Relaxed structures from a DFT study of interstitial H near the interface of SiO2 on Si0.5Ge0.5(001) strained to Si

They can include metastable forms and reference structures, such as a clean host or a free molecule. Learned potentials proposed many of the starting structures, and made any amorphous part.

A periodic cell (Ge44H7O69Si89, charge +1), relaxed in r2SCAN:
209
Lattice="10.8886 0 0 0 10.8886 0 0.5626 0.159 30.5215" pbc="T T T"
O 2.85 8.168 0.125
O 8.362 2.678 0.245
Si 4.408 4.15 0.647
Si 1.678 7.092 0.581
Si 3.924 9.325 0.628
Si 1.322 1.25 0.71
Si 9.133 9.109 0.75
Si 7.278 1.549 0.777
Si 9.427 3.8 0.829
Si 7.495 7.357 0.761
Si 2.797 5.405 1.86
Ge 5.613 8.238 1.94
Si 8.303 5.505 2.001
Ge 0.132 8.236 1.965
Si 2.809 10.886 2.006
Ge 5.718 2.801 2.066
Si 8.279 10.828 2.121
Ge 0.1 2.654 2.157
Ge 4.198 6.775 3.304
Ge 4.212 1.392 3.369
Si 1.53 4.094 3.389
Ge 9.707 6.798 3.432
Si 1.484 9.561 3.429
Si 7.016 4.17 3.481
Si 6.873 9.561 3.483
Ge 9.621 1.283 3.551
Si 2.87 8.185 4.742
Si 2.88 2.775 4.788
Ge 5.547 5.446 4.833
Si 8.3 8.201 4.794
Si 8.32 2.774 4.857
Ge 0.169 5.404 4.85
Ge 0.14 10.823 4.925
Ge 5.529 10.904 4.875
Ge 1.544 1.392 6.225
Ge 6.96 1.404 6.248
Si 4.187 4.093 6.236
Ge 1.565 6.826 6.214
Ge 6.968 6.834 6.223
Si 4.15 9.517 6.22
Si 9.662 4.076 6.259
Si 9.606 9.497 6.268
Si 2.864 5.432 7.642
Si 8.295 5.418 7.618
Ge 0.144 8.181 7.638
Ge 5.572 8.222 7.635
Si 2.834 10.863 7.627
Si 8.285 10.875 7.644
Ge 0.156 2.751 7.667
Ge 5.579 2.783 7.655
Ge 4.176 1.368 9.014
Ge 9.644 6.778 9.028
Si 1.504 9.538 9.046
Ge 9.63 1.357 9.065
Si 1.543 4.091 9.054
Si 6.979 4.106 9.057
Ge 4.2 6.817 9.059
Si 6.944 9.558 9.053
Si 2.882 2.754 10.446
Ge 11.027 5.392 10.45
Si 2.85 8.219 10.448
Si 8.296 8.181 10.394
Ge 5.547 10.902 10.446
Si 8.3 2.765 10.468
Ge 5.598 5.427 10.472
Ge 11.019 10.852 10.477
Ge 1.535 6.789 11.838
Si 9.591 9.492 11.819
Ge 1.555 1.368 11.855
Ge 6.911 1.413 11.871
Si 4.218 4.079 11.867
Si 9.658 4.075 11.88
Ge 7.003 6.825 11.866
Si 4.164 9.583 11.853
Si 2.901 5.421 13.248
Ge 10.957 8.125 13.205
Ge 5.584 8.259 13.194
Si 8.217 10.82 13.175
Ge 11.06 2.737 13.265
Si 8.337 5.423 13.282
Si 2.859 10.897 13.321
Ge 5.557 2.798 13.373
Ge 9.598 1.259 14.513
Ge 4.259 6.864 14.609
Si 1.451 9.452 14.553
Si 1.584 4.085 14.651
Si 7.02 4.149 14.737
Si 6.906 9.557 14.668
Ge 4.168 1.399 14.825
Ge 9.643 6.784 14.753
Si 10.933 10.727 15.865
Si 8.364 2.665 15.982
Si 2.798 8.176 15.962
Ge 11.124 5.391 16.096
Ge 5.801 5.71 16.095
Si 8.274 8.256 16.061
Si 3.016 3 16.21
Ge 5.609 10.892 16.191
O 1.09 0.873 16.591
Si 10.084 3.606 17.25
Si 4.225 4.606 17.342
Si 7.308 1.166 17.438
Si 1.835 6.585 17.384
Si 3.967 9.599 17.372
Si 9.436 9.762 17.372
Si 0.812 2.003 17.716
O 2.303 2.659 17.712
Ge 6.929 7.2 17.721
O 3.073 5.643 17.915
O 8.409 10.932 17.935
H 3.059 10.539 18.088
O 5.01 3.965 18.625
H 9.685 3.984 18.619
O 1.133 7.223 18.718
O 9.997 8.971 18.711
O 6.804 1.993 18.767
Si 5.347 8.549 18.887
O 11.237 1.214 19.06
Si 6.326 3.416 19.366
O 7.558 4.482 19.375
O 9.608 6.407 19.433
Si 10.647 7.666 19.422
Si 8.021 6.037 19.542
O 5.948 9.842 19.741
O 4.817 7.511 20.073
Si 10.945 1.202 20.636
O 5.881 3.213 20.902
O 11.022 8.088 20.949
O 9.354 1.091 21.006
O 0.687 2.552 21.238
O 7.74 6.342 21.167
Si 5.658 10.416 21.226
O 0.711 10.726 21.241
O 4.749 0.852 21.297
O 3.29 2.975 21.555
Si 4.568 7.703 21.658
Si 4.774 2.404 21.751
Si 10.972 9.392 21.894
O 7.076 10.776 21.896
O 1.599 4.932 21.98
O 3.069 7.231 22.016
Si 8.622 0.199 22.147
Si 1.805 3.308 22.116
O 4.875 9.245 22.051
O 9.383 9.637 22.251
Si 7.029 6.109 22.574
O 5.591 6.789 22.557
Si 2.373 6.04 22.862
H 8.383 7.879 23.149
O 5.295 2.603 23.28
O 7.082 4.667 23.257
O 0.869 9.128 23.271
O 8.755 0.96 23.555
O 1.572 2.774 23.62
O 3.55 5.245 23.639
O 7.999 7.138 23.674
O 1.405 6.676 23.991
Si 6.264 3.547 24.16
H 2.025 3.191 24.361
Si 0.806 8.085 24.491
O 10.143 7.81 24.86
Si 8.13 1.221 25.014
O 7.287 2.607 24.971
O 5.397 4.403 25.216
Si 3.954 5.128 25.194
Si 8.727 7.282 25.308
O 7.189 10.833 25.42
O 2.785 4.201 25.827
O 1.518 8.686 25.775
O 4.048 6.589 25.861
O 9.37 1.406 26.024
O 8.704 5.826 25.967
O 7.967 8.412 26.134
O 5.46 8.829 26.198
Si 6.871 9.6 26.43
H 2.917 10.672 26.478
O 0.797 2.684 26.665
Si 4.572 7.675 26.949
Si 2.221 9.491 26.997
Si 10.197 2.224 27.145
Si 2.069 3.563 27.135
O 9.375 3.607 27.424
Si 8.995 5.177 27.469
O 3.307 8.433 27.613
O 3.159 2.619 27.852
O 5.311 4.176 27.926
O 6.929 10.188 27.93
O 5.465 6.856 28.026
O 1.655 4.781 28.097
O 10.229 6.043 28.09
O 1.096 9.959 28.058
O 5.423 1.472 28.247
O 7.636 5.364 28.3
O 10.375 1.199 28.386
Si 4.606 2.837 28.538
Si 6.054 5.458 28.611
Si 6.171 0.248 29.017
Si 0.591 5.555 29.035
Si 11.032 10.77 29.093
O 9.914 9.754 29.685
O 1.395 6.75 29.763
H 7.765 7.285 29.848
O 5.095 10.225 29.808
O 7.26 0.92 29.986
O 4.458 3.139 30.117
O 10.847 4.507 30.071
H 2.45 2.296 30.216
O 5.797 5.385 30.209
O 0.971 0.33 30.395

A periodic cell (Ge44H7O69Si89, net moment 1 μB), relaxed in r2SCAN:
209
Lattice="10.8886 0 0 0 10.8886 0 0.5626 0.159 30.5215" pbc="T T T"
O 2.861 8.166 0.128
O 8.378 2.67 0.25
Si 1.692 7.095 0.605
Si 3.929 9.325 0.642
Si 1.321 1.25 0.727
Si 4.396 4.156 0.652
Si 7.283 1.55 0.778
Si 7.497 7.355 0.775
Si 9.131 9.106 0.762
Si 9.441 3.786 0.855
Si 2.796 5.402 1.88
Si 8.308 5.498 2.004
Ge 0.135 8.239 1.974
Ge 5.616 8.237 1.954
Si 2.808 10.88 2.016
Ge 5.718 2.804 2.061
Si 8.275 10.824 2.127
Ge 0.102 2.639 2.188
Ge 4.201 6.771 3.32
Ge 4.214 1.392 3.373
Si 1.533 4.087 3.405
Ge 9.708 6.795 3.438
Si 1.488 9.556 3.442
Si 7.022 4.164 3.484
Si 6.877 9.557 3.495
Ge 9.615 1.269 3.572
Si 2.885 2.771 4.797
Ge 5.556 5.436 4.841
Si 2.872 8.18 4.752
Si 8.302 8.198 4.799
Si 8.318 2.771 4.865
Ge 0.169 5.397 4.861
Ge 0.143 10.811 4.94
Ge 5.53 10.898 4.882
Ge 1.551 1.385 6.235
Si 4.192 4.085 6.245
Ge 1.57 6.817 6.224
Ge 6.979 6.827 6.232
Si 4.151 9.509 6.229
Ge 6.964 1.396 6.257
Si 9.662 4.066 6.269
Si 9.607 9.485 6.28
Si 2.867 5.419 7.645
Si 8.298 5.406 7.623
Ge 0.147 8.174 7.645
Ge 5.576 8.216 7.638
Si 2.838 10.85 7.633
Si 8.286 10.863 7.646
Ge 0.159 2.746 7.672
Ge 5.583 2.777 7.661
Ge 4.178 1.358 9.021
Ge 9.644 6.768 9.035
Ge 9.629 1.349 9.069
Si 1.551 4.081 9.06
Si 6.988 4.095 9.063
Ge 4.199 6.808 9.064
Si 1.512 9.528 9.052
Si 6.951 9.548 9.058
Si 8.3 8.174 10.396
Ge 5.553 10.887 10.446
Si 2.888 2.747 10.45
Si 8.306 2.758 10.472
Ge 5.605 5.415 10.471
Ge 11.034 5.381 10.454
Si 2.854 8.212 10.451
Ge 11.023 10.838 10.479
Ge 1.548 6.774 11.844
Si 9.597 9.478 11.822
Ge 1.564 1.353 11.854
Ge 6.922 1.397 11.874
Si 4.224 4.069 11.867
Si 9.664 4.065 11.883
Ge 7.012 6.811 11.866
Si 4.164 9.574 11.852
Si 2.91 5.403 13.248
Ge 10.964 8.115 13.203
Ge 5.589 8.251 13.188
Si 8.226 10.802 13.176
Ge 11.074 2.732 13.26
Si 8.343 5.41 13.28
Si 2.863 10.881 13.319
Ge 5.566 2.792 13.369
Ge 9.609 1.247 14.508
Ge 4.263 6.856 14.611
Si 1.455 9.443 14.553
Si 1.599 4.072 14.654
Si 7.03 4.14 14.737
Si 6.916 9.538 14.668
Ge 4.165 1.4 14.819
Ge 9.647 6.773 14.754
Si 10.932 10.71 15.86
Si 8.382 2.66 15.972
Si 2.796 8.165 15.959
Ge 11.137 5.385 16.091
Ge 5.811 5.697 16.092
Si 8.279 8.241 16.066
Si 3.027 2.996 16.218
Ge 5.628 10.899 16.167
O 1.092 0.855 16.593
Si 10.094 3.603 17.245
Si 4.236 4.605 17.348
Si 3.979 9.609 17.333
Si 7.328 1.16 17.419
Si 1.841 6.574 17.392
Si 9.438 9.749 17.371
Si 0.816 1.993 17.707
O 2.311 2.639 17.72
Ge 6.97 7.145 17.743
O 3.088 5.645 17.937
O 8.409 10.917 17.948
H 3.103 10.525 18.123
O 5.03 3.981 18.643
H 9.689 3.977 18.615
O 1.131 7.203 18.729
O 9.994 8.956 18.716
O 6.806 1.977 18.757
Si 5.356 8.515 18.804
O 0.354 1.204 19.056
Si 6.34 3.4 19.369
O 7.573 4.458 19.44
Si 10.65 7.66 19.439
O 9.613 6.4 19.49
Si 8.028 6.02 19.633
O 5.954 9.78 19.747
O 4.756 7.534 20.028
Si 10.939 1.213 20.625
O 5.869 3.118 20.889
O 11.058 8.116 20.948
O 9.345 1.138 20.997
Si 5.711 10.498 21.133
O 0.666 2.574 21.22
O 7.734 6.336 21.231
O 4.675 0.807 21.316
O 0.724 10.758 21.26
O 3.261 2.976 21.511
Si 4.527 7.545 21.591
Si 4.731 2.395 21.747
Si 10.964 9.414 21.897
O 7.067 10.828 21.877
O 1.571 4.94 21.96
O 3.019 7.243 22.018
O 4.812 9.242 22.021
Si 8.639 0.235 22.144
Si 1.783 3.318 22.097
O 9.39 9.696 22.201
O 5.557 6.755 22.503
Si 7.059 6.129 22.683
H 4.287 9.582 22.762
Si 2.307 6.041 22.876
O 6.975 4.576 23.142
O 5.216 2.545 23.284
O 0.856 9.14 23.282
O 8.733 0.983 23.556
O 1.586 2.773 23.599
O 3.502 5.258 23.63
O 7.744 6.984 23.87
O 1.343 6.682 23.983
Si 6.215 3.521 24.125
H 2.001 3.21 24.352
Si 0.685 8.074 24.489
O 10.032 7.792 24.775
Si 8.102 1.222 25.022
O 7.222 2.58 24.956
O 5.351 4.38 25.184
Si 3.927 5.13 25.184
Si 8.602 7.238 25.228
O 7.186 10.816 25.416
O 2.747 4.216 25.817
O 4.044 6.598 25.83
O 1.405 8.637 25.794
O 9.338 1.446 26.028
O 8.747 5.832 26.022
O 7.955 8.384 26.177
O 5.438 8.846 26.184
Si 6.882 9.573 26.435
H 2.844 10.619 26.386
O 0.78 2.687 26.668
Si 4.559 7.681 26.931
Si 2.161 9.459 26.973
Si 2.05 3.571 27.138
Si 10.175 2.243 27.162
O 9.377 3.624 27.477
Si 8.997 5.205 27.507
O 3.274 8.423 27.575
O 3.154 2.631 27.836
O 5.304 4.184 27.919
O 6.912 10.191 27.927
O 5.446 6.859 28.009
O 1.644 4.789 28.098
O 1.091 9.969 28.063
O 10.217 6.049 28.181
O 5.41 1.477 28.25
O 7.624 5.371 28.331
O 10.358 1.193 28.381
Si 4.599 2.846 28.535
Si 6.042 5.469 28.613
Si 6.167 0.253 29.019
Si 0.6 5.548 29.076
Si 11.022 10.775 29.101
O 9.912 9.755 29.695
O 1.42 6.741 29.785
O 5.097 10.232 29.821
H 7.756 7.29 29.863
O 7.263 0.932 29.976
O 4.447 3.151 30.112
O 10.904 4.478 30.116
H 2.454 2.301 30.24
O 5.761 5.404 30.206
O 0.965 0.347 30.392

A periodic cell (Ge44H7O69Si89, charge +1), relaxed in HSE06:
209
Lattice="10.8886 0 0 0 10.8886 0 0.5626 0.159 30.5215" pbc="T T T"
O 2.879 8.169 0.137
O 8.385 2.685 0.266
Si 4.408 4.168 0.65
Si 1.708 7.098 0.596
Si 3.947 9.329 0.636
Si 1.339 1.237 0.718
Si 7.295 1.56 0.777
Si 9.459 3.797 0.843
Si 7.521 7.36 0.781
Si 9.152 9.119 0.758
Si 2.819 5.421 1.883
Ge 5.636 8.242 1.949
Si 8.328 5.505 2.009
Ge 0.151 8.242 1.97
Si 2.818 10.873 2.018
Ge 5.723 2.804 2.059
Si 8.291 10.835 2.124
Ge 0.132 2.652 2.169
Ge 4.222 6.784 3.318
Ge 4.223 1.393 3.368
Si 1.553 4.099 3.4
Ge 9.727 6.802 3.437
Si 1.501 9.555 3.444
Si 7.03 4.17 3.477
Si 6.893 9.567 3.489
Ge 9.64 1.283 3.555
Si 2.9 2.777 4.793
Ge 5.569 5.446 4.836
Si 2.889 8.185 4.753
Si 8.319 8.205 4.795
Si 8.335 2.776 4.852
Ge 0.187 5.406 4.855
Ge 0.155 10.821 4.931
Ge 5.543 10.908 4.876
Ge 1.562 1.393 6.227
Ge 6.979 1.404 6.247
Si 4.206 4.095 6.24
Ge 1.584 6.823 6.221
Ge 6.989 6.835 6.224
Si 4.166 9.521 6.223
Si 9.675 4.077 6.256
Si 9.621 9.496 6.273
Si 2.883 5.429 7.646
Si 8.314 5.416 7.617
Ge 0.161 8.18 7.639
Ge 5.589 8.223 7.633
Si 2.852 10.862 7.628
Si 8.301 10.874 7.644
Ge 0.17 2.752 7.664
Ge 5.599 2.783 7.654
Ge 4.194 1.368 9.012
Ge 9.661 6.775 9.028
Si 1.523 9.537 9.044
Ge 9.645 1.358 9.064
Si 1.56 4.088 9.053
Si 6.999 4.105 9.056
Ge 4.216 6.819 9.059
Si 6.961 9.557 9.051
Si 2.899 2.753 10.441
Ge 11.045 5.392 10.449
Si 2.865 8.219 10.448
Si 8.311 8.179 10.388
Ge 5.564 10.9 10.445
Si 8.316 2.764 10.468
Ge 5.616 5.426 10.466
Ge 11.036 10.85 10.471
Ge 1.576 1.362 11.847
Ge 1.552 6.788 11.841
Si 9.607 9.488 11.809
Ge 6.926 1.411 11.871
Si 4.232 4.08 11.858
Si 9.675 4.074 11.877
Ge 7.018 6.823 11.861
Si 4.177 9.582 11.852
Si 2.921 5.417 13.245
Ge 10.971 8.129 13.202
Ge 5.593 8.252 13.19
Si 8.233 10.809 13.164
Ge 11.083 2.733 13.253
Si 8.352 5.421 13.274
Si 2.874 10.894 13.319
Ge 5.567 2.8 13.363
Ge 9.623 1.25 14.492
Si 1.607 4.076 14.641
Ge 4.271 6.859 14.616
Si 1.468 9.453 14.555
Si 7.032 4.148 14.723
Ge 9.654 6.783 14.744
Si 6.923 9.546 14.657
Ge 4.178 1.404 14.818
Si 8.387 2.662 15.942
Si 10.944 10.725 15.861
Si 2.804 8.169 15.967
Ge 11.141 5.385 16.068
Ge 5.815 5.699 16.098
Si 8.279 8.243 16.058
Si 3.025 2.998 16.217
Ge 5.633 10.896 16.163
O 1.081 0.876 16.6
Si 10.082 3.615 17.225
Si 3.989 9.612 17.34
Si 7.336 1.173 17.4
Si 4.236 4.602 17.357
Si 1.833 6.571 17.384
Si 9.441 9.753 17.358
Si 0.808 2.013 17.716
O 2.298 2.663 17.707
Ge 6.955 7.171 17.735
O 3.078 5.641 17.912
O 8.422 10.932 17.907
H 3.096 10.549 18.076
H 9.636 4.027 18.569
O 6.831 2.026 18.705
O 5.029 3.993 18.65
O 1.097 7.175 18.712
O 9.994 8.947 18.686
Si 5.365 8.553 18.84
O 0.351 1.237 19.064
Si 6.332 3.401 19.381
Si 10.641 7.668 19.441
O 7.545 4.486 19.485
O 9.584 6.428 19.541
Si 8 6.046 19.632
O 5.957 9.81 19.743
O 4.765 7.512 20.011
Si 10.952 1.232 20.639
O 5.86 3.064 20.881
O 11.083 8.143 20.928
O 9.366 1.167 21.011
O 0.693 2.592 21.22
O 7.65 6.4 21.229
Si 5.696 10.378 21.23
O 4.679 0.734 21.333
O 0.74 10.776 21.258
O 3.294 2.939 21.553
Si 4.522 7.698 21.571
Si 4.75 2.297 21.748
Si 10.976 9.435 21.888
O 7.086 10.855 21.854
O 1.641 4.91 22.034
O 3.041 7.245 21.991
Si 8.639 0.24 22.129
Si 1.819 3.277 22.124
O 5.014 9.138 22.072
O 9.402 9.705 22.164
O 5.439 6.56 22.484
Si 7.083 6.081 22.686
Si 2.323 6.085 22.872
H 4.745 5.986 23.023
O 6.985 4.543 23.136
O 5.249 2.504 23.28
O 0.838 9.136 23.282
O 8.764 0.96 23.559
O 1.59 2.721 23.613
O 3.628 5.401 23.642
O 7.661 6.972 23.885
O 1.382 6.695 24.001
Si 6.237 3.463 24.12
H 1.989 3.14 24.378
Si 0.662 8.073 24.479
O 10.006 7.731 24.687
Si 8.138 1.204 25.017
O 7.261 2.567 24.958
O 5.365 4.346 25.162
Si 3.967 5.126 25.239
Si 8.585 7.236 25.217
O 7.214 10.819 25.433
O 2.74 4.234 25.774
O 1.31 8.618 25.826
O 4.111 6.571 25.895
O 9.368 1.444 26.025
O 8.737 5.837 26.016
O 7.976 8.397 26.162
O 5.463 8.845 26.23
H 2.804 10.596 26.318
Si 6.901 9.584 26.444
O 0.793 2.701 26.663
Si 2.133 9.454 26.947
Si 4.577 7.699 26.974
Si 2.057 3.589 27.118
Si 10.189 2.25 27.155
O 9.388 3.631 27.464
Si 9.005 5.21 27.496
O 3.256 8.425 27.547
O 3.182 2.67 27.804
O 5.324 4.215 27.923
O 6.926 10.211 27.933
O 1.655 4.806 28.075
O 5.447 6.889 28.074
O 1.107 9.986 28.07
O 10.229 6.052 28.166
O 5.42 1.504 28.273
O 7.639 5.391 28.328
O 10.378 1.209 28.379
Si 4.612 2.877 28.531
Si 6.063 5.49 28.631
Si 6.178 0.27 29.021
Si 0.61 5.556 29.059
Si 11.031 10.785 29.097
O 9.923 9.765 29.696
O 1.438 6.732 29.786
O 5.113 10.248 29.828
H 7.792 7.283 29.871
O 7.271 0.941 29.985
O 4.428 3.195 30.101
O 10.912 4.491 30.104
H 2.505 2.255 30.223
O 5.804 5.4 30.225
O 0.959 0.35 30.402

A periodic cell (Ge44H7O69Si89, net moment 1 μB), relaxed in HSE06:
209
Lattice="10.8886 0 0 0 10.8886 0 0.5626 0.159 30.5215" pbc="T T T"
O 2.872 8.147 0.165
O 8.374 2.666 0.284
Si 4.404 4.143 0.639
Si 1.702 7.074 0.611
Si 1.323 1.222 0.716
Si 3.938 9.31 0.653
Si 7.284 1.537 0.787
Si 7.511 7.345 0.787
Si 9.147 9.102 0.763
Si 9.443 3.777 0.866
Si 2.812 5.39 1.885
Si 8.311 5.489 2.021
Ge 0.142 8.222 1.98
Ge 5.627 8.221 1.962
Si 2.801 10.859 2.024
Ge 5.714 2.79 2.065
Si 8.281 10.814 2.134
Ge 0.113 2.621 2.185
Ge 4.208 6.759 3.323
Ge 4.209 1.379 3.371
Si 1.54 4.075 3.403
Ge 9.713 6.787 3.445
Si 7.016 4.153 3.488
Si 1.487 9.54 3.451
Si 6.882 9.548 3.499
Ge 9.623 1.259 3.572
Si 2.887 2.76 4.8
Ge 5.554 5.428 4.846
Si 2.877 8.167 4.756
Si 8.306 8.188 4.805
Si 8.32 2.76 4.863
Ge 0.175 5.387 4.858
Ge 0.143 10.801 4.944
Ge 5.528 10.893 4.879
Ge 1.548 1.378 6.234
Si 4.19 4.079 6.247
Ge 1.569 6.808 6.224
Ge 6.974 6.82 6.232
Si 4.152 9.505 6.227
Ge 6.961 1.389 6.254
Si 9.662 4.062 6.263
Si 9.606 9.48 6.284
Si 8.3 5.402 7.623
Ge 0.147 8.163 7.645
Ge 5.574 8.21 7.638
Si 2.838 10.847 7.633
Ge 0.156 2.739 7.67
Ge 5.583 2.769 7.661
Si 2.868 5.416 7.651
Si 8.285 10.861 7.65
Ge 4.178 1.354 9.018
Ge 9.646 6.762 9.034
Si 1.507 9.524 9.048
Ge 9.629 1.346 9.069
Si 1.544 4.077 9.058
Si 6.983 4.092 9.061
Ge 4.2 6.806 9.064
Si 6.945 9.546 9.057
Si 2.883 2.742 10.444
Si 8.295 8.167 10.392
Ge 5.55 10.89 10.45
Si 8.299 2.753 10.472
Ge 5.601 5.415 10.471
Ge 11.03 5.381 10.455
Si 2.848 8.208 10.451
Ge 11.02 10.839 10.475
Ge 1.536 6.78 11.846
Si 9.589 9.479 11.812
Ge 1.557 1.354 11.851
Ge 6.909 1.403 11.878
Si 4.216 4.068 11.861
Si 9.655 4.066 11.879
Ge 7.002 6.814 11.866
Si 4.16 9.573 11.852
Si 2.908 5.41 13.246
Ge 10.951 8.119 13.206
Ge 5.576 8.246 13.19
Si 8.216 10.8 13.169
Ge 11.062 2.726 13.254
Si 8.335 5.413 13.279
Si 2.859 10.886 13.319
Ge 5.55 2.793 13.37
Ge 9.601 1.246 14.495
Si 1.586 4.074 14.637
Ge 4.261 6.849 14.614
Si 1.452 9.447 14.552
Si 7.011 4.148 14.731
Si 6.903 9.539 14.661
Ge 4.161 1.392 14.822
Ge 9.632 6.779 14.75
Si 8.362 2.656 15.947
Si 10.926 10.719 15.858
Si 2.793 8.163 15.955
Ge 11.123 5.383 16.069
Ge 5.812 5.712 16.107
Si 8.248 8.231 16.065
Si 3.004 2.994 16.207
Ge 5.608 10.88 16.172
O 1.064 0.867 16.599
Si 10.068 3.609 17.216
Si 4.223 4.598 17.337
Si 9.421 9.746 17.347
Si 7.309 1.165 17.408
Si 1.823 6.573 17.377
Si 3.97 9.588 17.351
Si 0.788 2.008 17.713
O 2.279 2.659 17.692
Ge 6.942 7.174 17.765
O 3.063 5.633 17.889
O 8.406 10.928 17.891
H 3.059 10.538 18.044
O 5.017 3.966 18.608
H 9.636 4.015 18.564
O 6.809 2.012 18.709
O 1.101 7.2 18.692
O 9.987 8.945 18.661
Si 5.336 8.545 18.878
O 11.198 1.253 19.058
Si 6.321 3.406 19.367
O 7.546 4.475 19.404
Si 10.635 7.667 19.425
O 9.596 6.413 19.465
Si 8.017 6.022 19.647
O 5.927 9.852 19.699
O 4.781 7.518 20.039
Si 10.919 1.263 20.643
O 5.843 3.126 20.867
O 11.051 8.154 20.907
O 9.334 1.21 21.019
O 4.644 0.814 21.244
O 0.674 2.621 21.197
O 7.749 6.314 21.233
Si 5.628 10.43 21.186
O 0.694 10.793 21.237
O 3.261 2.991 21.525
Si 4.579 7.685 21.64
Si 4.717 2.357 21.723
O 7.032 10.913 21.797
O 1.594 4.98 21.933
Si 10.924 9.45 21.861
O 3.063 7.264 21.993
O 4.896 9.234 22.008
Si 8.583 0.255 22.103
Si 1.788 3.363 22.087
O 9.34 9.716 22.092
O 5.566 6.742 22.497
Si 7.041 6.118 22.681
Si 2.344 6.091 22.836
O 6.965 4.561 23.132
O 5.226 2.515 23.253
O 0.76 9.178 23.266
O 8.713 0.914 23.562
O 1.538 2.834 23.587
O 3.485 5.27 23.634
H 6.556 9.13 23.803
O 1.357 6.728 23.935
O 7.792 6.921 23.868
Si 6.205 3.495 24.094
H 1.969 3.257 24.334
Si 0.683 8.097 24.456
O 10.054 7.773 24.82
O 7.225 2.571 24.932
Si 8.104 1.218 25.016
O 5.332 4.332 25.168
Si 3.933 5.123 25.167
Si 8.616 7.221 25.226
O 7.204 10.845 25.514
O 2.748 4.232 25.832
O 4.089 6.571 25.844
O 1.416 8.68 25.75
O 9.357 1.477 26
O 8.76 5.826 26.049
O 7.952 8.365 26.171
O 5.442 8.846 26.267
H 2.878 10.622 26.441
Si 6.894 9.559 26.459
O 0.796 2.681 26.689
Si 4.559 7.659 26.945
Si 2.169 9.445 26.954
Si 10.184 2.239 27.148
Si 2.068 3.566 27.136
O 9.396 3.616 27.505
Si 9.009 5.195 27.517
O 3.248 8.378 27.568
O 3.176 2.629 27.837
O 5.353 4.152 27.937
O 5.427 6.833 28.045
O 6.935 10.151 27.974
O 1.656 4.755 28.133
O 1.089 9.933 28.06
O 10.229 6.031 28.21
O 5.419 1.452 28.281
O 10.356 1.168 28.358
O 7.644 5.374 28.356
Si 4.618 2.83 28.532
Si 6.059 5.454 28.617
Si 6.181 0.228 29.03
Si 0.611 5.527 29.085
Si 11.028 10.757 29.074
O 9.923 9.748 29.709
O 1.433 6.712 29.809
H 7.776 7.267 29.88
O 5.108 10.225 29.855
O 7.262 0.912 30.005
O 4.444 3.147 30.111
O 10.914 4.481 30.154
O 5.783 5.383 30.218
H 2.497 2.276 30.26
O 0.969 0.341 30.371
